Relaxed surfaces of MoReSi2 (P-6m2)

Miller indices refer to the conventional cell with roughly a = 3.1 Å, c = 6.8 Å. A slab's termination, or an adsorbate's site, needn't be the most stable one. Unless it was free, the lattice is the bulk crystal's, which may come from another functional.

A (20-21) slab (16 Mo, 16 Re and 32 Si atoms), relaxed in r2SCAN with the first 24 atoms held:
64
Lattice="6.2811 0 0 1.5703 13.7759 0 0 0 25.1379" pbc="T T F"
Re 1.57 2.773 10.623
Re 4.711 2.773 10.623
Si 3.141 0.958 11.182
Si 6.281 0.958 11.182
Mo 1.57 6.083 11.289
Mo 4.711 6.083 11.289
Si 3.141 4.229 11.841
Si 6.281 4.229 11.841
Re 1.57 9.392 11.956
Re 4.711 9.392 11.956
Si 3.141 7.578 12.515
Si 6.281 7.578 12.515
Mo 1.57 12.702 12.623
Mo 4.711 12.702 12.623
Si 3.141 10.849 13.174
Si 6.281 10.849 13.174
Re 3.141 2.236 13.289
Re 6.281 2.236 13.289
Si 1.57 0.421 13.849
Si 4.711 0.421 13.849
Mo 3.141 5.546 13.956
Mo 6.281 5.546 13.956
Si 1.57 3.692 14.507
Si 4.711 3.692 14.507
Si 4.654 0.089 7.173
Si 1.632 0.098 7.274
Mo 1.548 12.106 7.992
Mo 4.728 12.1 8.007
Si 1.252 3.308 8.126
Si 5.021 3.311 8.119
Si 3.126 10.19 8.18
Re 6.263 1.286 8.572
Re 3.155 1.523 8.621
Si 6.286 10.203 8.573
Si 1.904 6.849 8.814
Si 4.377 6.851 8.813
Mo 3.138 4.606 9.118
Mo 6.28 5.269 9.168
Re 6.281 8.11 9.932
Mo 3.16 13.308 9.945
Mo 6.266 13.272 9.906
Re 3.14 8.604 9.956
Si 4.444 11.147 10.313
Si 1.839 11.164 10.308
Re 3.139 8.886 14.611
Re 6.282 8.882 14.619
Si 1.565 7.032 15.138
Si 4.717 7.034 15.137
Mo 3.142 12.188 15.294
Mo 6.277 12.199 15.29
Re 1.582 1.709 15.892
Re 4.697 1.706 15.894
Si 1.565 10.355 16.015
Si 4.715 10.352 16.014
Si 1.572 13.712 16.411
Si 4.708 13.7 16.455
Mo 1.572 4.932 16.633
Mo 4.708 4.933 16.633
Si 6.28 3.103 17.099
Re 1.429 8.27 17.091
Re 4.851 8.269 17.091
Si 3.14 3.119 17.168
Si 3.14 6.72 17.546
Si 6.281 6.528 17.84

A (10-10) slab (6 Mo, 6 Re and 12 Si atoms), relaxed in r2SCAN with the first 8 atoms held:
24
Lattice="3.1406 0 0 0 6.7524 0 0 0 29.0856" pbc="T T F"
Mo 0 0 12.73
Re 0 3.376 12.73
Si 1.57 1.708 13.636
Si 1.57 5.044 13.636
Mo 1.57 0 15.449
Re 1.57 3.376 15.449
Si 0 1.708 16.356
Si 0 5.044 16.356
Mo 0 0 7.441
Re 0 3.376 7.537
Si 1.57 1.695 8.118
Si 1.57 5.057 8.118
Mo 1.57 0 9.979
Re 1.57 3.376 9.99
Si 0 1.714 10.91
Si 0 5.039 10.91
Mo 0 0 18.186
Re 0 3.376 18.166
Si 1.57 1.688 19.053
Si 1.57 5.064 19.053
Re 1.57 3.376 20.812
Mo 1.57 0 20.928
Si 0 1.753 21.729
Si 0 5 21.729

A (20-23) slab (18 Mo, 18 Re and 36 Si atoms), relaxed in r2SCAN with the first 28 atoms held:
72
Lattice="6.2811 0 0 1.5703 15.7783 0 0 0 24.5809" pbc="T T F"
Re 3.141 0.077 10.307
Re 6.281 0.077 10.307
Si 1.57 9.628 10.782
Si 4.711 9.628 10.782
Mo 3.141 11.559 10.889
Mo 6.281 11.559 10.889
Si 3.141 5.366 11.384
Si 6.281 5.366 11.384
Re 1.57 7.263 11.471
Re 4.711 7.263 11.471
Si 1.57 1.036 11.946
Si 4.711 1.036 11.946
Mo 3.141 2.966 12.053
Mo 6.281 2.966 12.053
Si 1.57 12.552 12.548
Si 4.711 12.552 12.548
Re 3.141 14.449 12.635
Re 6.281 14.449 12.635
Si 3.141 8.222 13.11
Si 6.281 8.222 13.11
Mo 1.57 10.152 13.217
Mo 4.711 10.152 13.217
Si 1.57 3.96 13.712
Si 4.711 3.96 13.712
Re 3.141 5.856 13.799
Re 6.281 5.856 13.799
Si 1.57 15.408 14.274
Si 4.711 15.408 14.274
Si 1.561 3.552 7.277
Si 4.717 3.554 7.281
Mo 3.137 5.479 7.587
Mo 6.279 5.488 7.595
Si 1.573 15.151 7.85
Si 4.719 15.151 7.851
Re 1.572 1.253 8.16
Re 4.715 1.257 8.162
Si 3.132 10.819 8.363
Si 6.284 10.818 8.367
Mo 1.569 12.765 8.68
Mo 4.712 12.761 8.677
Si 1.575 6.782 8.937
Si 4.703 6.777 8.941
Re 3.141 8.561 9.296
Re 6.28 8.554 9.295
Si 3.143 2.412 9.584
Si 6.288 2.411 9.587
Mo 4.716 4.348 9.733
Mo 1.575 4.357 9.725
Si 3.141 13.95 10.163
Si 6.28 13.946 10.173
Mo 1.515 1.542 14.441
Mo 4.677 1.524 14.419
Si 3.149 11.339 14.757
Si 6.297 11.113 14.881
Re 1.388 13.115 14.897
Re 4.918 13.104 14.886
Mo 6.299 8.639 15.529
Si 1.624 6.651 15.635
Si 4.62 6.716 15.643
Mo 3.138 8.828 15.577
Re 1.255 4.234 15.995
Re 5.033 4.317 15.974
Si 3.256 2.664 16.372
Mo 6.465 15.366 16.407
Si 6.026 2.072 16.513
Mo 1.811 0.666 16.658
Si 4.954 10.243 16.934
Si 1.386 10.22 16.955
Re 3.156 11.904 17.012
Re 6.322 12.294 17.066
Si 2.044 14.032 17.2
Si 4.441 14.062 17.151

A (10-11) slab (6 Mo, 6 Re and 12 Si atoms), relaxed in r2SCAN with the first 8 atoms held:
24
Lattice="3.1406 0 0 1.5703 7.2796 0 0 0 28.6733" pbc="T T F"
Mo 1.57 5.247 12.336
Si 3.141 3.324 12.538
Re 3.141 1.099 13.597
Si 3.141 6.493 13.815
Mo 3.141 4.231 14.859
Si 1.57 2.308 15.061
Re 1.57 0.083 16.12
Si 1.57 5.477 16.338
Si 3.141 5.147 7.442
Mo 1.57 7.098 7.481
Si 1.57 1.258 8.656
Re 3.141 3.074 8.707
Mo 3.141 6.265 9.776
Si 1.57 4.331 10.029
Re 1.57 2.107 11.066
Si 3.141 0.235 11.279
Mo 1.57 3.193 17.384
Si 3.141 1.281 17.606
Re 1.57 6.369 18.63
Si 3.141 4.467 18.802
Mo 3.141 2.19 19.895
Si 1.57 0.289 20.261
Re 3.141 5.323 20.973
Si 1.57 3.606 21.267

A (10-12) slab (28 Mo, 28 Re and 56 Si atoms), relaxed in r2SCAN with the first 48 atoms held:
112
Lattice="6.2811 0 0 0 17.3417 0 0 0 27.6537" pbc="T T F"
Si 1.57 8.618 11.526
Si 4.711 8.618 11.526
Si 1.57 17.289 11.526
Si 4.711 17.289 11.526
Si 0 4.314 11.551
Si 3.141 4.314 11.551
Si 0 12.984 11.551
Si 3.141 12.984 11.551
Mo 0 1.846 11.892
Mo 3.141 1.846 11.892
Re 1.57 6.181 11.892
Re 4.711 6.181 11.892
Mo 0 10.517 11.892
Mo 3.141 10.517 11.892
Re 1.57 14.852 11.892
Re 4.711 14.852 11.892
Si 0 6.912 13.644
Si 3.141 6.912 13.644
Si 0 15.583 13.644
Si 3.141 15.583 13.644
Si 1.57 2.607 13.669
Si 4.711 2.607 13.669
Si 1.57 11.278 13.669
Si 4.711 11.278 13.669
Mo 1.57 0.14 14.01
Mo 4.711 0.14 14.01
Re 0 4.475 14.01
Re 3.141 4.475 14.01
Mo 1.57 8.811 14.01
Mo 4.711 8.811 14.01
Re 0 13.146 14.01
Re 3.141 13.146 14.01
Si 0 0.901 15.787
Si 3.141 0.901 15.787
Si 1.57 5.205 15.762
Si 4.711 5.205 15.762
Si 0 9.572 15.787
Si 3.141 9.572 15.787
Si 1.57 13.876 15.762
Si 4.711 13.876 15.762
Re 1.57 2.769 16.128
Re 4.711 2.769 16.128
Mo 0 7.104 16.128
Mo 3.141 7.104 16.128
Re 1.57 11.44 16.128
Re 4.711 11.44 16.128
Mo 0 15.775 16.128
Mo 3.141 15.775 16.128
Si 1.57 3.09 7.221
Si 4.711 3.09 7.221
Si 0 7.506 7.248
Si 3.14 7.506 7.248
Si 1.57 11.762 7.223
Si 4.711 11.762 7.224
Si 0 16.178 7.252
Si 3.14 16.178 7.252
Mo 0 5.007 7.749
Mo 3.141 5.007 7.749
Re 1.57 0.671 7.805
Re 4.711 0.671 7.805
Re 1.57 9.34 7.805
Re 4.711 9.34 7.805
Mo 0 13.679 7.75
Mo 3.14 13.679 7.75
Si 0 1.641 9.363
Si 3.141 1.641 9.363
Si 1.57 6.017 9.361
Si 4.711 6.015 9.362
Si 0 10.313 9.362
Si 3.141 10.313 9.362
Si 1.57 14.686 9.365
Si 4.711 14.686 9.364
Mo 1.57 3.552 9.783
Mo 4.711 3.551 9.784
Re 3.142 7.877 9.778
Re 6.28 7.877 9.778
Mo 1.57 12.222 9.784
Mo 4.711 12.222 9.784
Re 3.141 16.545 9.781
Re 6.28 16.545 9.781
Si 4.711 8.017 17.849
Si 1.57 8.071 17.795
Si 4.711 16.575 17.845
Si 3.167 12.26 17.857
Si 6.255 12.26 17.857
Si 1.57 16.558 17.855
Si 3.142 3.452 18.003
Si 6.28 3.452 18.002
Re 0.016 1.069 18.243
Re 3.124 1.069 18.243
Mo 1.571 5.376 18.219
Mo 4.711 5.364 18.22
Re 0.007 9.856 18.176
Re 3.133 9.856 18.177
Mo 1.571 14.105 18.249
Mo 4.711 14.129 18.283
Re 0.052 7.237 19.499
Re 3.089 7.237 19.498
Mo 1.57 2.781 20.021
Mo 4.711 2.79 20.04
Si 4.711 9.2 20.092
Si 1.57 9.395 20.098
Re 1.571 16.789 20.174
Re 4.711 16.79 20.164
Si 0.001 4.858 20.298
Si 3.14 4.857 20.298
Mo 0.478 12.143 20.251
Mo 2.661 12.144 20.251
Si 0.027 14.761 20.27
Si 3.114 14.761 20.27
Si 3.144 1.091 20.932
Si 6.278 1.091 20.931
